Relaxed structures from a DFT study of acetic acid adsorbed on hydroxylated β-Ga2O3(010), with 5.8 terminal OH and 5.8 bridging OH per nm²

They can include metastable forms and reference structures, such as a clean host or a free molecule. Learned potentials proposed many of the starting structures, and made any amorphous part.

A slab (Ga48H32O88), relaxed in r2SCAN+rVV10 with the first 64 atoms held:
168
Lattice="11.595 0 0 -2.9132 11.8541 0 0 0 29" pbc="T T F"
H 0.086 2.013 5
H 5.877 2.017 5.003
H 3.481 5.823 5.08
H 9.279 5.826 5.08
H 0.776 6.104 5.14
H 6.575 6.106 5.142
H 3.143 9.469 5.338
H 8.938 9.467 5.337
O 2.661 6.245 5.365
O 8.458 6.245 5.366
O -0.102 5.953 5.536
O 5.697 5.956 5.538
O 2.764 10.25 5.752
O 8.56 10.249 5.751
O -0.211 1.915 5.909
O 5.583 1.913 5.912
H -0.789 7.461 6.334
H 5.008 7.463 6.335
H 4.661 0.448 6.402
H 10.461 0.448 6.402
H -1.98 11.414 6.382
H 3.818 11.414 6.382
H 4.384 3.201 6.571
H 10.173 3.206 6.567
Ga 0.117 4.928 7.009
Ga 5.914 4.929 7.009
Ga 2.827 6.977 6.999
Ga 8.624 6.977 7
O 1.466 0.061 7.066
O 7.263 0.061 7.067
O -1.32 7.886 7.054
O 4.476 7.888 7.054
O 1.3 11.826 7.138
O 7.098 11.827 7.137
O 1.547 3.789 7.156
O 7.344 3.789 7.156
O 4.306 3.982 7.152
O 10.102 3.982 7.155
O 1.374 8.075 7.207
O 7.172 8.075 7.207
Ga 1.709 9.922 7.244
Ga 7.506 9.922 7.244
Ga 1.116 1.959 7.26
Ga 6.912 1.959 7.261
Ga 2.921 4.041 8.534
Ga 8.717 4.042 8.535
Ga 4.236 1.048 8.644
Ga 10.034 1.049 8.644
O 2.686 2.036 8.598
O 8.483 2.036 8.598
O 0.06 5.902 8.586
O 5.857 5.903 8.587
O 2.857 5.961 8.554
O 8.654 5.961 8.554
Ga -0.029 7.827 8.558
Ga 5.768 7.827 8.558
O 0.17 9.835 8.603
O 5.967 9.835 8.604
Ga -1.381 10.825 8.586
Ga 4.416 10.825 8.587
O 2.834 9.941 8.747
O 8.632 9.941 8.747
O 0.025 1.931 8.768
O 5.823 1.93 8.769
O 9.948 3.981 10.048
O -1.292 7.882 10.039
O 4.507 7.877 10.042
O 1.544 3.847 10.136
O 7.339 3.852 10.132
O 4.152 3.982 10.05
Ga -0.032 4.838 10.069
Ga 5.762 4.848 10.081
Ga 2.898 7.001 10.072
Ga 8.697 7.004 10.072
O 1.33 8.012 10.137
O 7.129 8.012 10.142
O 4.277 0.046 10.185
O 10.073 0.048 10.188
Ga 1.329 1.872 10.221
Ga 7.128 1.874 10.214
Ga 1.546 9.989 10.208
Ga 7.349 9.991 10.215
O -1.402 11.815 10.156
O 4.394 11.818 10.152
Ga 2.994 4.042 11.574
Ga 8.781 4.051 11.56
O 0.049 5.9 11.571
O 5.846 5.897 11.594
O 2.818 5.96 11.591
O 8.614 5.967 11.593
Ga -0.129 7.817 11.565
Ga 5.673 7.813 11.571
O 0.088 9.804 11.644
O 5.894 9.797 11.647
Ga 4.352 1.062 11.724
Ga 10.156 1.066 11.73
O 0.178 1.921 11.748
O 5.964 1.932 11.742
O 2.778 2.058 11.655
O 8.575 2.061 11.65
O 2.706 9.936 11.739
Ga -1.481 10.816 11.713
Ga 4.322 10.8 11.694
O 8.504 9.942 11.751
O 4.293 3.989 13.015
O 10.089 4.003 13.001
O -1.419 7.852 13.018
O 4.384 7.865 13.015
Ga 0.085 4.885 13.089
Ga 5.871 4.888 13.127
Ga 2.801 6.974 13.125
Ga 8.592 6.963 13.139
O 4.281 0.031 13.247
Ga 7.218 1.902 13.224
O 1.639 3.901 13.181
O 7.439 3.914 13.159
O 7.037 7.95 13.181
O 1.238 7.951 13.15
Ga 1.436 9.955 13.22
Ga 7.237 9.961 13.238
O 4.381 11.826 13.229
O 10.072 0.036 13.252
Ga 1.433 1.898 13.262
O -1.426 11.829 13.265
Ga 8.997 3.998 14.51
Ga -0.302 7.849 14.529
Ga 5.483 7.847 14.543
O 2.831 2.16 14.623
O 8.582 2.16 14.619
Ga 3.212 4.013 14.55
O 2.833 5.912 14.645
O 5.874 5.945 14.649
O 0.094 5.953 14.603
O 0.045 9.696 14.585
O 5.831 9.707 14.602
O 0.049 1.957 14.661
O 5.902 1.961 14.729
O 8.645 5.889 14.674
O 2.739 9.886 14.74
O 8.535 9.906 14.747
Ga 4.255 1.031 14.807
Ga 10.021 1.036 14.81
Ga -1.402 10.803 14.81
Ga 4.383 10.808 14.774
H -0.02 2.743 15.235
H -0.353 5.467 15.335
H 6.469 1.606 15.445
H 5.373 5.462 15.363
H 3.339 6.399 15.355
H 9.172 6.396 15.359
H 2.19 10.306 15.444
H 8 10.309 15.47
O 10.321 4.031 15.86
O 4.293 4.294 16.022
O -1.361 7.521 16.017
O 4.405 7.563 16.017
O 4.441 0 16.287
O 10.193 0.005 16.282
O 4.388 11.817 16.286
H 4.695 3.504 16.39
H -1.73 8.298 16.445
H 3.966 8.346 16.358
O -1.212 11.524 16.445
H 0.914 0.147 16.732
H 0.64 11.711 16.666
H 3.535 11.734 16.739
H 6.412 11.737 16.697
H 10.027 4.035 16.774
